Relaxed point defects in Ho2S3 (Pnma)

Each is one defect in a periodic cell, named by the atoms that it adds and removes. Nearby atoms may have rearranged, and its site needn't be the most stable one. Unless it was free, the lattice is the bulk crystal's, which may come from another functional.

One S vacancy (Ho24S35, charge +2), loosely relaxed in r2SCAN:
59
Lattice="0 0 10.4352 10.5628 0 0 0 11.5166 0" pbc="T T T"
Ho 3.249 6.718 0.022
S 9.271 2.864 0.59
S 9.297 6.717 0.585
S 9.27 10.568 0.589
S 5.674 2.798 1.321
S 5.761 6.721 1.321
S 5.675 10.639 1.32
Ho 0.111 4.793 1.94
Ho 0.112 8.643 1.94
S 2.899 4.737 1.953
S 2.897 8.699 1.953
Ho 10.445 0.959 2.058
Ho 5.365 4.783 3.235
S 8.175 4.773 3.174
Ho 5.365 8.653 3.236
S 8.173 8.674 3.174
S 8.143 0.964 3.251
Ho 5.517 0.958 3.356
S 0.56 2.83 3.886
S 0.51 6.716 3.887
S 0.561 10.601 3.884
S 3.971 2.789 4.571
S 3.995 6.72 4.586
S 3.97 10.649 4.572
Ho 8.548 6.72 5.132
Ho 8.569 2.906 5.218
Ho 8.57 10.53 5.218
Ho 2.013 4.814 5.293
Ho 2.014 8.623 5.292
Ho 1.996 0.959 5.453
S 6.526 4.794 5.75
S 6.604 0.959 5.835
S 6.524 8.642 5.751
S 10.087 4.781 6.554
S 10.087 8.662 6.551
S 10.095 0.962 6.652
Ho 5.216 2.884 7.105
Ho 5.178 6.72 7.092
Ho 5.216 10.557 7.107
S 2.433 2.892 7.348
S 2.401 6.715 7.255
S 2.433 10.535 7.349
S 7.697 2.911 8.38
S 7.667 6.717 8.395
S 7.695 10.53 8.382
Ho 10.462 2.883 8.55
Ho 10.414 6.721 8.477
Ho 10.46 10.551 8.548
S 4.805 0.961 9.039
S 4.833 4.837 9.049
S 4.834 8.598 9.051
S 1.222 4.832 9.84
S 1.226 8.61 9.841
Ho 3.304 3.032 10.241
Ho 3.305 10.408 10.241
S 1.475 0.961 10.276
Ho 7.263 0.961 10.313
Ho 7.3 4.808 10.391
Ho 7.301 8.625 10.389

One Ho vacancy (Ho23S36, charge -3), loosely relaxed in r2SCAN:
59
Lattice="0 0 10.4352 10.5628 0 0 0 11.5166 0" pbc="T T T"
S 9.334 2.86 0.582
S 9.291 6.717 0.601
S 9.333 10.576 0.578
S 5.761 2.876 1.316
S 5.756 6.722 1.316
S 5.762 10.564 1.313
S 2.932 0.96 1.869
S 2.915 4.808 1.931
S 2.913 8.633 1.933
Ho 0.128 4.798 1.977
Ho 0.125 8.646 1.975
Ho 0.19 0.959 2.063
S 8.15 0.965 3.177
S 8.143 4.818 3.163
S 8.142 8.632 3.16
Ho 5.251 0.96 3.309
Ho 5.371 4.796 3.277
Ho 5.37 8.645 3.279
S 0.482 2.943 3.858
S 0.524 6.722 3.915
S 0.484 10.49 3.858
S 4.029 2.957 4.609
S 3.998 6.721 4.639
S 4.028 10.486 4.609
Ho 8.578 2.853 5.145
Ho 8.582 10.586 5.143
Ho 8.55 6.722 5.15
Ho 2.021 4.688 5.342
Ho 2.026 8.75 5.347
S 6.509 0.959 5.78
S 6.574 4.816 5.797
S 6.575 8.622 5.798
S 10.056 4.799 6.548
S 10.059 8.646 6.549
S 9.994 0.962 6.569
Ho 5.125 2.871 7.115
Ho 5.181 6.722 7.148
Ho 5.124 10.57 7.114
S 2.395 6.713 7.281
S 2.466 2.985 7.43
S 2.469 10.45 7.433
Ho 10.452 2.847 8.449
S 7.644 2.901 8.44
S 7.684 6.72 8.428
S 7.645 10.54 8.438
Ho 10.429 6.72 8.507
Ho 10.453 10.593 8.45
S 4.829 0.961 9.075
S 4.845 4.826 9.096
S 4.847 8.612 9.097
S 1.21 0.964 9.849
S 1.196 4.824 9.867
S 1.193 8.617 9.867
Ho 3.231 2.892 10.337
Ho 3.232 10.546 10.336
Ho 7.321 0.963 10.423
Ho 7.316 4.79 10.432
Ho 3.236 6.721 10.412
Ho 7.318 8.65 10.428

One interstitial S atom (Ho24S37, charge -2), loosely relaxed in r2SCAN:
61
Lattice="0 0 10.4352 10.5628 0 0 0 11.5166 0" pbc="T T T"
Ho 3.501 2.882 0.148
Ho 3.249 6.743 0.119
Ho 3.249 10.531 0.133
S 8.966 2.875 0.605
S 9.231 6.751 0.555
S 9.226 10.518 0.553
S 1.138 2.88 0.831
S 5.823 6.734 1.311
S 5.82 10.535 1.318
S 5.843 2.877 1.4
Ho 0.027 0.937 1.942
Ho 0.021 4.816 1.944
Ho 0.068 8.638 1.923
S 3.006 0.817 2.101
S 3.01 4.939 2.088
S 2.867 8.631 2.104
S 8.182 8.638 3.237
Ho 5.418 0.943 3.284
S 8.179 0.961 3.283
Ho 5.417 4.814 3.28
S 8.179 4.802 3.284
Ho 5.442 8.629 3.266
S 0.474 6.713 3.863
S 0.474 10.555 3.862
S 0.454 2.873 3.997
S 4.025 2.881 4.637
S 4.077 6.731 4.624
S 4.081 10.533 4.623
Ho 2.066 8.635 5.12
Ho 2.013 0.953 5.227
Ho 2.008 4.797 5.231
Ho 8.533 6.7 5.227
Ho 8.534 10.575 5.224
Ho 8.562 2.877 5.337
S 6.505 0.946 5.821
S 6.505 4.803 5.822
S 6.532 8.634 5.801
S 10.085 8.639 6.456
S 10.1 0.954 6.611
S 10.098 4.803 6.61
Ho 5.155 2.873 7.148
Ho 5.128 6.735 7.146
S 2.376 6.786 7.113
S 2.371 10.488 7.108
Ho 5.126 10.541 7.146
S 2.408 2.874 7.272
S 7.709 2.879 8.302
S 7.65 6.738 8.337
S 7.651 10.535 8.333
Ho 10.427 6.796 8.431
Ho 10.425 10.481 8.429
Ho 0.061 2.878 8.78
S 4.781 0.934 9.088
S 4.785 4.817 9.083
S 4.761 8.64 9.1
S 1.287 5.171 9.742
S 1.284 0.578 9.755
S 1.27 8.638 9.872
Ho 7.268 0.951 10.288
Ho 7.269 4.801 10.289
Ho 7.286 8.636 10.346

One interstitial S atom (Ho24S37, charge -1, atomic moments summing to 0.7 μB), loosely relaxed in r2SCAN:
61
Lattice="0 0 10.4352 10.5628 0 0 0 11.5166 0" pbc="T T T"
Ho 3.254 6.729 0.071
Ho 3.254 10.54 0.07
S 9.137 2.878 0.54
S 9.266 6.753 0.556
S 9.264 10.517 0.554
S 5.777 2.877 1.295
S 5.819 6.733 1.293
S 5.823 10.539 1.291
S 1.385 2.884 1.38
Ho 0.097 8.636 1.938
Ho 0.001 0.902 1.997
Ho 10.554 4.858 1.999
S 2.997 0.709 2.076
S 2.999 5.044 2.077
S 2.879 8.635 2.056
Ho 5.397 0.939 3.247
S 8.15 0.969 3.245
Ho 5.396 4.81 3.25
S 8.146 4.794 3.248
Ho 5.424 8.637 3.245
S 8.185 8.64 3.225
S 0.468 6.731 3.905
S 0.467 10.537 3.901
S 0.412 2.876 4.102
S 3.995 2.876 4.586
S 4.056 6.739 4.631
S 4.056 10.533 4.631
Ho 8.528 6.719 5.224
Ho 2.05 8.637 5.194
Ho 8.527 10.555 5.219
Ho 2.008 0.943 5.253
Ho 8.507 2.877 5.298
Ho 2.011 4.81 5.254
S 6.498 0.938 5.793
S 6.5 4.811 5.793
S 6.535 8.633 5.785
S 10.083 8.639 6.52
S 10.078 0.945 6.593
S 10.08 4.81 6.591
Ho 5.161 2.877 7.101
Ho 5.145 6.741 7.142
Ho 5.145 10.532 7.142
S 2.385 6.751 7.18
S 2.384 10.519 7.18
S 2.425 2.871 7.275
S 7.689 2.879 8.297
S 7.677 6.728 8.34
S 7.676 10.543 8.339
Ho 10.456 6.748 8.471
Ho 10.455 10.522 8.47
Ho 10.502 2.876 8.559
S 4.804 0.927 9.053
S 4.804 4.826 9.051
S 4.78 8.635 9.087
S 1.258 0.81 9.792
S 1.261 4.944 9.784
S 1.263 8.636 9.857
Ho 7.288 0.952 10.309
Ho 3.391 2.878 10.345
Ho 7.284 4.801 10.309
Ho 7.295 8.634 10.336

One interstitial Ho atom (Ho25S36, charge +3), loosely relaxed in r2SCAN:
61
Lattice="0 0 10.4352 10.5628 0 0 0 11.5166 0" pbc="T T T"
S 9.269 2.873 0.629
S 9.3 6.743 0.592
S 9.298 10.522 0.592
S 5.785 6.726 1.305
S 5.784 10.547 1.306
S 5.545 2.881 1.424
S 2.891 0.651 1.841
Ho 0.038 0.868 1.887
Ho 0.035 4.881 1.89
S 2.888 5.113 1.862
S 2.93 8.636 1.932
Ho 0.155 8.635 1.965
Ho 2.925 2.879 2.761
S 8.225 0.978 3.171
S 8.223 4.782 3.172
Ho 5.387 8.633 3.239
S 8.194 8.639 3.164
Ho 5.583 0.823 3.307
Ho 5.58 4.934 3.308
S 0.614 2.872 3.87
S 0.54 6.703 3.917
S 0.544 10.563 3.915
S 4.03 6.703 4.647
S 4.028 10.575 4.641
S 4.195 2.883 4.81
Ho 8.564 2.875 5.182
Ho 8.598 6.755 5.156
Ho 8.602 10.516 5.155
Ho 2.041 8.633 5.274
Ho 1.986 0.823 5.533
Ho 1.988 4.931 5.531
S 6.636 0.948 5.805
S 6.636 4.805 5.807
S 6.582 8.639 5.765
S 10.098 8.636 6.542
S 10.063 0.97 6.559
S 10.063 4.785 6.555
Ho 5.255 6.735 7.121
Ho 5.253 10.542 7.12
Ho 5.371 2.878 7.23
S 2.441 2.873 7.314
S 2.44 6.776 7.353
S 2.439 10.483 7.352
S 7.692 6.706 8.417
S 7.689 10.568 8.42
S 7.707 2.878 8.454
Ho 10.391 2.879 8.523
Ho 10.405 6.728 8.502
Ho 10.403 10.537 8.503
S 4.877 8.633 9.05
S 4.84 0.94 9.059
S 4.841 4.812 9.059
S 1.204 0.959 9.813
S 1.207 4.795 9.82
S 1.204 8.634 9.845
Ho 3.203 2.872 9.973
Ho 3.256 6.811 10.278
Ho 3.254 10.45 10.275
Ho 7.298 0.928 10.408
Ho 7.299 4.825 10.405
Ho 7.332 8.634 10.409

S in place of one Ho atom (Ho23S37, charge +1), loosely relaxed in r2SCAN:
60
Lattice="0 0 10.4352 10.5628 0 0 0 11.5166 0" pbc="T T T"
Ho 3.265 6.717 0.029
Ho 7.274 0.959 0.059
Ho 3.282 2.849 0.144
Ho 3.28 10.586 0.142
S 9.329 6.717 0.517
S 9.26 2.884 0.644
S 9.259 10.55 0.643
S 5.745 6.719 1.27
S 5.755 2.882 1.358
S 5.755 10.554 1.358
Ho 0.098 4.807 1.903
Ho 0.096 8.631 1.904
S 2.915 0.958 2.021
S 2.871 4.822 2.036
S 2.869 8.613 2.035
Ho 0.142 0.96 2.051
S 8.131 0.964 3.136
S 8.149 4.873 3.125
S 8.149 8.57 3.127
Ho 5.409 4.806 3.291
Ho 5.406 8.631 3.291
Ho 5.285 0.961 3.371
S 0.47 2.94 3.839
S 0.466 10.49 3.84
S 0.487 6.718 3.858
S 4.047 6.72 4.609
S 4.079 2.967 4.706
S 4.074 10.475 4.707
Ho 8.578 2.965 5.003
Ho 8.576 10.472 5.006
Ho 2.024 4.789 5.098
Ho 2.023 8.646 5.102
Ho 8.565 6.719 5.193
S 6.675 0.956 5.807
S 6.61 4.818 5.803
S 6.608 8.613 5.803
S 1.672 0.955 6.136
S 10.099 4.766 6.537
S 10.097 8.671 6.539
S 10.101 0.957 6.585
Ho 5.303 2.858 7.14
Ho 5.169 6.717 7.132
Ho 5.301 10.576 7.139
S 2.218 2.659 7.223
S 2.388 6.713 7.163
S 2.216 10.771 7.232
S 7.676 2.844 8.441
S 7.655 6.716 8.407
Ho 10.466 6.715 8.427
S 7.676 10.589 8.439
Ho 10.344 2.918 8.632
Ho 10.343 10.512 8.631
S 4.727 4.742 9.032
S 4.728 8.69 9.034
S 4.752 0.956 9.068
S 1.291 4.766 9.785
S 1.292 8.666 9.782
S 1.189 0.96 9.895
Ho 7.279 4.805 10.398
Ho 7.278 8.628 10.398

S in place of one Ho atom (Ho23S37, charge -1), loosely relaxed in r2SCAN:
60
Lattice="0 0 10.4352 10.5628 0 0 0 11.5166 0" pbc="T T T"
Ho 3.237 2.846 0.011
Ho 3.239 10.589 0.009
Ho 7.286 0.959 0.068
S 9.326 6.717 0.528
S 9.269 2.87 0.591
S 9.269 10.561 0.589
S 5.735 6.718 1.272
S 5.73 2.888 1.352
S 5.732 10.548 1.35
Ho 0.101 4.777 1.882
Ho 0.102 8.659 1.886
S 2.912 0.956 1.952
S 2.864 4.825 1.967
S 2.863 8.609 1.963
Ho 0.151 0.958 2.066
S 8.117 0.965 3.127
S 8.145 4.848 3.127
S 8.145 8.597 3.123
Ho 5.248 0.956 3.326
Ho 5.41 4.817 3.265
Ho 5.409 8.614 3.261
S 0.47 2.953 3.82
S 0.49 6.714 3.842
S 0.469 10.48 3.822
S 4.027 3.015 4.637
S 4.025 6.721 4.595
S 4.024 10.417 4.638
Ho 8.584 2.871 5.085
Ho 2.002 4.78 5.109
Ho 8.545 6.718 5.148
Ho 1.996 8.653 5.109
Ho 8.586 10.564 5.082
S 6.554 0.956 5.765
S 6.588 4.797 5.79
S 6.59 8.635 5.787
S 2.832 0.95 6.369
S 10.093 4.767 6.516
S 10.091 8.67 6.516
S 9.957 0.96 6.585
Ho 5.184 2.819 7.128
Ho 5.185 6.719 7.119
Ho 5.186 10.618 7.125
S 2.383 6.715 7.162
S 2.402 2.726 7.46
S 2.397 10.7 7.462
S 7.673 6.717 8.394
Ho 10.448 6.719 8.432
Ho 10.292 2.825 8.491
S 7.597 2.882 8.457
S 7.594 10.553 8.456
Ho 10.289 10.607 8.491
S 4.772 4.796 9.055
S 4.772 8.637 9.053
S 4.83 0.96 9.15
S 1.24 4.752 9.74
S 1.241 8.684 9.738
S 1.151 0.96 9.91
Ho 7.282 4.799 10.406
Ho 3.242 6.717 10.412
Ho 7.279 8.635 10.403

S in place of one Ho atom (Ho23S37, charge -3), loosely relaxed in r2SCAN:
60
Lattice="0 0 10.4352 10.5628 0 0 0 11.5166 0" pbc="T T T"
Ho 7.299 0.945 0.018
S 9.294 2.849 0.572
S 9.274 6.69 0.566
S 9.323 10.556 0.56
S 5.752 2.904 1.324
S 5.749 6.749 1.274
S 5.746 10.561 1.321
S 2.913 0.947 1.872
Ho 0.111 4.776 1.923
S 2.877 4.854 1.946
S 2.896 8.627 1.932
Ho 0.178 0.941 2.035
Ho 0.102 8.625 1.962
S 8.132 0.951 3.128
S 8.158 4.822 3.139
S 8.125 8.606 3.148
Ho 5.431 4.878 3.242
Ho 5.234 0.988 3.301
Ho 5.366 8.664 3.273
S 0.472 2.931 3.817
S 0.457 10.484 3.839
S 0.489 6.707 3.878
S 4.087 3.084 4.501
S 4.003 6.755 4.616
S 3.996 10.496 4.59
Ho 8.569 2.857 5.102
Ho 2.032 4.757 5.147
Ho 8.558 10.575 5.116
Ho 8.516 6.721 5.159
Ho 2.003 8.701 5.292
S 6.532 0.964 5.746
S 6.573 4.824 5.785
S 6.541 8.656 5.799
S 2.803 1.269 6.529
S 10.063 4.762 6.509
S 10.032 8.615 6.524
S 9.959 0.948 6.572
Ho 5.104 2.812 7.065
Ho 5.161 6.724 7.133
Ho 5.046 10.656 7.104
S 2.368 6.623 7.222
S 2.447 3.074 7.424
S 2.439 10.107 7.476
S 7.604 2.887 8.428
S 7.677 6.713 8.392
Ho 10.417 10.548 8.44
S 7.617 10.555 8.429
Ho 10.32 2.818 8.463
Ho 10.423 6.683 8.467
S 4.821 4.813 9.074
S 4.848 8.609 9.088
S 4.825 0.972 9.151
S 1.208 0.944 9.797
S 1.202 4.758 9.808
S 1.171 8.557 9.878
Ho 3.228 10.514 10.343
Ho 3.246 2.876 10.403
Ho 7.286 4.788 10.404
Ho 3.236 6.717 10.392
Ho 7.308 8.645 10.406

S in place of one Ho atom (Ho23S37, charge -2, atomic moments summing to 0.7 μB), loosely relaxed in r2SCAN:
60
Lattice="0 0 10.4352 10.5628 0 0 0 11.5166 0" pbc="T T T"
Ho 7.292 0.948 0.035
S 9.282 2.855 0.584
S 9.292 6.697 0.555
S 9.304 10.556 0.574
S 5.742 2.895 1.339
S 5.741 6.738 1.278
S 5.737 10.561 1.332
S 2.912 0.947 1.905
Ho 0.107 4.777 1.906
S 2.873 4.847 1.949
Ho 0.103 8.637 1.938
S 2.889 8.622 1.938
Ho 0.17 0.944 2.045
S 8.128 0.956 3.126
S 8.153 4.835 3.132
S 8.13 8.602 3.137
Ho 5.422 4.859 3.249
Ho 5.239 0.979 3.312
Ho 5.376 8.653 3.267
S 0.473 2.942 3.815
S 0.463 10.479 3.837
S 0.493 6.718 3.871
S 4.061 3.073 4.553
S 4.01 6.749 4.611
S 4.008 10.472 4.617
Ho 8.58 2.861 5.088
Ho 2.015 4.778 5.128
Ho 8.57 10.57 5.1
Ho 8.533 6.722 5.154
Ho 2.003 8.707 5.251
S 6.545 0.963 5.754
S 6.581 4.815 5.786
S 6.562 8.646 5.794
S 2.844 1.165 6.398
S 10.072 4.764 6.512
S 10.05 8.638 6.529
S 9.962 0.951 6.576
Ho 5.139 2.816 7.09
Ho 5.176 6.722 7.131
Ho 5.11 10.635 7.118
S 2.377 6.66 7.209
S 2.417 2.931 7.397
S 2.422 10.299 7.483
S 7.596 2.884 8.443
S 7.673 6.713 8.401
S 7.61 10.554 8.443
Ho 10.3 2.814 8.475
Ho 10.428 6.693 8.458
Ho 10.374 10.572 8.469
S 4.818 0.968 9.142
S 4.798 4.801 9.068
S 4.823 8.617 9.078
S 1.189 0.955 9.836
S 1.214 4.743 9.775
S 1.189 8.588 9.836
Ho 3.245 2.859 10.427
Ho 7.279 4.792 10.409
Ho 3.235 6.719 10.394
Ho 7.295 8.643 10.409
Ho 3.224 10.536 10.378

Ho in place of one S atom (Ho25S35, charge +3), loosely relaxed in r2SCAN:
60
Lattice="0 0 10.4352 10.5628 0 0 0 11.5166 0" pbc="T T T"
Ho 3.264 6.724 0.009
Ho 3.297 3.062 0.435
Ho 3.301 10.382 0.452
S 9.273 2.859 0.562
S 9.297 6.715 0.553
S 9.268 10.572 0.565
S 5.792 2.863 1.346
S 5.761 6.718 1.309
S 5.793 10.569 1.352
Ho 0.044 4.811 1.911
Ho 0.044 8.622 1.908
Ho 10.539 0.957 2
S 2.854 0.96 2.149
S 2.868 4.921 2.166
S 2.869 8.505 2.169
S 8.151 0.963 3.188
S 8.176 4.794 3.169
S 8.173 8.642 3.169
Ho 5.446 0.959 3.322
Ho 5.464 4.823 3.291
Ho 5.466 8.61 3.297
S 0.482 2.903 3.843
S 0.482 10.526 3.839
S 0.457 6.714 3.852
S 4.088 2.905 4.623
S 4.09 10.528 4.629
S 4.108 6.713 4.678
Ho 2.034 0.956 4.925
Ho 2.052 4.877 5.124
Ho 2.049 8.552 5.123
Ho 8.59 2.884 5.164
Ho 8.576 6.718 5.17
Ho 8.59 10.553 5.158
S 6.584 0.959 5.824
S 6.611 4.839 5.803
S 6.618 8.601 5.809
S 10.147 0.963 6.548
S 10.106 4.802 6.537
S 10.101 8.636 6.537
S 2.362 2.974 7.08
Ho 5.354 2.991 7.095
Ho 5.359 10.447 7.101
S 2.339 10.459 7.064
S 2.4 6.72 7.213
Ho 5.179 6.725 7.21
Ho 2.979 0.95 8.278
S 7.665 2.857 8.412
S 7.674 6.719 8.405
S 7.665 10.586 8.414
Ho 10.367 2.933 8.476
Ho 10.483 6.721 8.481
Ho 10.366 10.499 8.479
S 4.756 4.748 9.118
S 4.752 8.694 9.119
S 1.288 4.768 9.868
S 1.29 8.677 9.87
S 1.196 0.961 9.966
Ho 7.265 0.962 10.397
Ho 7.285 4.814 10.377
Ho 7.284 8.617 10.38

Ho in place of one S atom (Ho25S35, charge +5), loosely relaxed in r2SCAN:
60
Lattice="0 0 10.4352 10.5628 0 0 0 11.5166 0" pbc="T T T"
S 1.826 1.061 0.395
S 9.291 10.55 0.513
S 9.229 2.794 0.556
S 9.278 6.712 0.571
S 5.746 6.659 1.29
S 5.72 10.585 1.318
S 5.437 2.646 1.398
S 2.881 4.769 1.864
Ho 10.561 4.8 1.887
Ho 0.12 8.613 1.931
S 2.904 8.635 1.937
Ho 10.302 0.831 2.055
Ho 2.848 2.383 2.489
S 8.174 4.694 3.143
S 8.17 8.658 3.132
Ho 5.471 4.803 3.239
Ho 5.35 8.591 3.2
S 8.158 0.98 3.329
Ho 5.65 0.788 3.42
S 0.63 2.777 3.843
S 0.517 6.661 3.862
S 0.561 10.576 3.893
S 3.919 10.634 4.548
S 3.983 6.644 4.555
S 4.061 2.739 4.675
Ho 8.549 6.711 5.08
Ho 8.566 10.476 5.206
Ho 8.531 2.886 5.272
Ho 2.007 8.583 5.256
Ho 1.982 4.869 5.398
Ho 1.941 0.813 5.62
S 6.558 4.78 5.73
S 6.514 8.635 5.702
S 6.636 0.904 5.891
S 10.064 4.773 6.528
S 10.083 8.604 6.504
S 10.062 0.942 6.696
Ho 5.211 6.728 7.038
Ho 5.327 2.859 7.11
Ho 5.192 10.514 7.094
S 2.384 2.864 7.331
S 2.422 6.735 7.28
S 2.399 10.504 7.439
S 7.696 2.914 8.344
S 7.69 6.715 8.358
S 7.659 10.474 8.352
Ho 10.377 2.946 8.497
Ho 10.404 6.718 8.47
Ho 10.38 10.421 8.453
S 4.795 0.947 8.972
S 4.913 4.879 8.991
S 4.849 8.576 9.032
Ho 3.296 3.097 9.842
S 1.188 4.828 9.813
S 1.215 8.611 9.841
Ho 7.226 0.904 10.237
Ho 7.323 4.852 10.323
Ho 3.245 6.767 10.334
Ho 3.351 10.368 10.289
Ho 7.295 8.597 10.386

Ho in place of one S atom (Ho25S35, charge +4, atomic moments summing to 0.6 μB), loosely relaxed in r2SCAN:
60
Lattice="0 0 10.4352 10.5628 0 0 0 11.5166 0" pbc="T T T"
Ho 7.373 0.961 0.024
Ho 3.236 3.123 0.517
Ho 3.239 10.312 0.532
S 9.3 2.864 0.562
S 9.284 6.717 0.55
S 9.296 10.568 0.564
S 5.77 2.84 1.305
S 5.747 6.72 1.283
S 5.771 10.594 1.309
Ho 0.032 4.826 1.917
Ho 0.032 8.608 1.917
Ho 10.551 0.959 2.004
S 2.848 0.961 2.146
S 2.856 4.976 2.185
S 2.852 8.456 2.193
S 8.144 0.966 3.185
S 8.169 4.79 3.154
S 8.167 8.652 3.154
Ho 5.432 0.96 3.317
Ho 5.467 4.835 3.279
Ho 5.467 8.6 3.283
S 0.491 2.903 3.843
S 0.491 10.528 3.839
S 0.463 6.713 3.868
S 4.08 2.926 4.598
S 4.081 10.51 4.602
S 4.103 6.715 4.686
Ho 2.039 0.957 4.956
Ho 2.044 4.871 5.145
Ho 2.044 8.558 5.14
Ho 8.599 10.552 5.147
Ho 8.6 2.885 5.153
Ho 8.599 6.717 5.157
S 6.554 0.959 5.826
S 6.632 4.86 5.784
S 6.635 8.576 5.787
S 10.132 0.961 6.538
S 10.111 4.794 6.544
S 10.106 8.646 6.543
Ho 5.369 3.048 7.031
Ho 5.373 10.389 7.033
S 2.394 2.905 7.096
S 2.373 10.521 7.085
S 2.405 6.72 7.234
Ho 5.177 6.719 7.213
Ho 3.094 0.947 8.351
S 7.639 2.829 8.425
S 7.66 6.721 8.399
S 7.638 10.613 8.425
Ho 10.369 2.924 8.469
Ho 10.468 6.72 8.482
Ho 10.366 10.507 8.47
S 4.737 4.715 9.111
S 4.73 8.728 9.112
S 1.275 4.768 9.866
S 1.278 8.675 9.871
S 1.233 0.958 9.951
Ho 7.279 4.815 10.363
Ho 3.242 6.718 10.416
Ho 7.277 8.622 10.366
